Relaxed surfaces of Rb4Nb4SbB7O24 (P1)

Miller indices refer to the conventional cell with roughly a = 7.9 Å, b = 7.5 Å, c = 9.8 Å, alpha = 90.5°, beta = 89.0°, gamma = 90.0°. A slab's termination, or an adsorbate's site, needn't be the most stable one. Unless it was free, the lattice is the bulk crystal's, which may come from another functional.

A (100) slab (14 B, 8 Nb, 48 O, 8 Rb and 2 Sb atoms), relaxed in r2SCAN with the first 37 atoms held:
80
Lattice="7.453 0 0 0.0495 9.7634 0 0 0 30.7867" pbc="T T F"
O 7.08 8.242 12.226
O 7.052 1.331 12.319
O 1.96 8.153 12.441
B 7.025 2.673 12.511
B 0.731 7.486 12.468
O 0.73 3.383 12.572
O 4.395 1.419 12.708
O 5.819 3.367 12.704
Nb 5.776 9.626 12.677
O 0.62 6.171 12.757
B 3.171 7.575 12.829
O 4.267 8.364 12.763
B 4.57 2.751 12.883
Nb 1.986 4.744 13.227
O 3.533 3.538 13.273
O 3.24 6.317 13.316
Rb 2.391 0.407 14.538
O 6.03 9.64 14.464
Rb 5.731 5.85 14.631
O 1.555 4.677 14.974
Sb 7.239 2.473 15.813
O 4.313 8.07 15.99
O 5.448 3.223 16.209
B 4.34 2.418 16.398
B 3.267 7.285 16.357
O 7.094 7.846 16.41
O 2.01 7.908 16.353
O 4.422 1.061 16.459
O 3.128 3.016 16.529
O 3.435 5.979 16.686
B 0.825 7.274 16.736
Nb 5.756 9.271 16.651
O 7.162 0.821 16.833
Nb 2.105 4.549 17.236
O 0.499 3.452 17.322
O 0.862 6.106 17.415
O 5.456 9.037 18.41
Sb 0.039 2.651 7.411
O 5.784 3.48 7.897
O 4.271 8.469 8.111
O 7.188 0.977 8.327
O 4.56 1.437 8.284
B 4.668 2.794 8.315
B 3.214 7.65 8.395
O 1.946 8.223 8.48
O 3.421 6.323 8.622
B 0.772 7.509 8.73
O 3.652 3.56 8.816
O 7.021 8.139 8.765
Nb 5.692 9.599 8.782
O 0.937 3.477 8.925
O 0.828 6.169 8.978
Nb 2.281 4.839 9.295
Rb 5.861 5.672 10.44
Rb 2.06 0.935 10.503
O 5.392 9.67 10.516
O 2.503 4.915 11.036
Rb 2.151 0.577 18.567
Rb 5.827 5.382 18.659
O 2.657 4.403 18.915
O 7.443 7.868 19.883
O 7.138 0.883 20.206
B 1.006 7.074 20.316
B 7.007 2.22 20.378
O 0.659 3.003 20.366
O 2.275 7.67 20.446
O 5.761 2.818 20.633
O 0.792 5.776 20.633
Nb 6.019 9.044 20.627
O 4.527 0.742 20.811
B 3.434 6.98 20.834
O 4.623 7.63 20.757
B 4.57 2.1 20.861
Nb 2.026 4.22 21.128
O 3.454 2.815 21.174
O 3.392 5.706 21.301
Rb 1.797 0.49 22.189
O 6.586 8.909 22.28
Rb 6.086 5.388 22.399
O 1.473 4.074 22.776

A (100) slab (14 B, 8 Nb, 48 O, 8 Rb and 2 Sb atoms), relaxed in r2SCAN with the first 30 atoms held:
80
Lattice="7.453 0 0 0.0495 9.7634 0 0 0 30.4686" pbc="T T F"
O 3.021 3.561 12.253
Nb 5.599 0.053 12.375
O 3.327 6.525 12.41
O 7.054 1.367 12.557
O 0.391 3.998 13.046
Nb 1.997 5.095 12.96
O 0.754 6.652 13.138
O 5.349 9.583 14.134
Rb 2.069 1.158 14.305
Rb 5.689 5.85 14.357
O 2.533 4.932 14.656
O 7.08 8.242 15.813
O 7.052 1.331 15.905
O 1.96 8.153 16.027
B 7.025 2.673 16.098
B 0.731 7.486 16.055
O 0.73 3.383 16.158
O 4.395 1.419 16.295
O 5.819 3.367 16.291
O 0.62 6.171 16.344
O 4.267 8.364 16.35
Nb 5.776 9.626 16.264
B 3.171 7.575 16.416
B 4.57 2.751 16.469
Nb 1.986 4.744 16.813
O 3.533 3.538 16.86
O 3.24 6.317 16.903
Rb 2.391 0.407 18.125
O 6.03 9.64 18.051
Rb 5.731 5.85 18.218
O 7.082 8.825 7.876
O 6.956 1.859 7.966
B 0.734 8.033 8.017
O 1.975 8.66 7.968
B 6.901 3.208 8.148
O 0.584 3.968 8.197
O 4.357 1.859 8.345
O 0.626 6.701 8.261
B 3.185 8.04 8.265
O 4.299 8.835 8.295
O 5.682 3.859 8.355
Nb 5.722 0.375 8.456
B 4.448 3.216 8.454
O 3.228 6.718 8.59
O 3.347 3.98 8.732
Nb 1.864 5.255 8.884
Rb 2.199 0.951 9.969
Rb 5.652 6.424 10.065
O 5.992 0.38 10.184
O 1.5 5.288 10.61
Sb 7.133 3.016 11.543
O 4.221 8.603 11.666
O 5.334 3.765 11.883
O 1.906 8.441 12.035
O 4.318 1.596 12.075
B 4.226 2.957 12.071
B 3.17 7.829 12.059
O 6.99 8.396 12.126
B 0.722 7.818 12.449
O 1.519 4.684 18.536
O 4.209 8.119 19.431
Sb 7.27 2.403 19.591
O 5.502 3.239 19.936
B 3.203 7.317 19.873
O 1.925 7.908 19.94
B 4.363 2.453 20.004
O 3.151 3.056 20.033
O 4.413 1.093 20.058
O 7.005 7.771 20.107
O 3.423 6.025 20.213
Nb 5.646 9.221 20.309
B 0.773 7.242 20.381
O 7.087 0.759 20.625
Nb 2.175 4.563 20.893
O 0.611 3.362 21.077
O 0.877 6.093 21.088
O 5.107 8.856 21.936
Rb 2.306 0.765 21.991
Rb 5.639 5.624 22.032
O 2.917 4.422 22.463
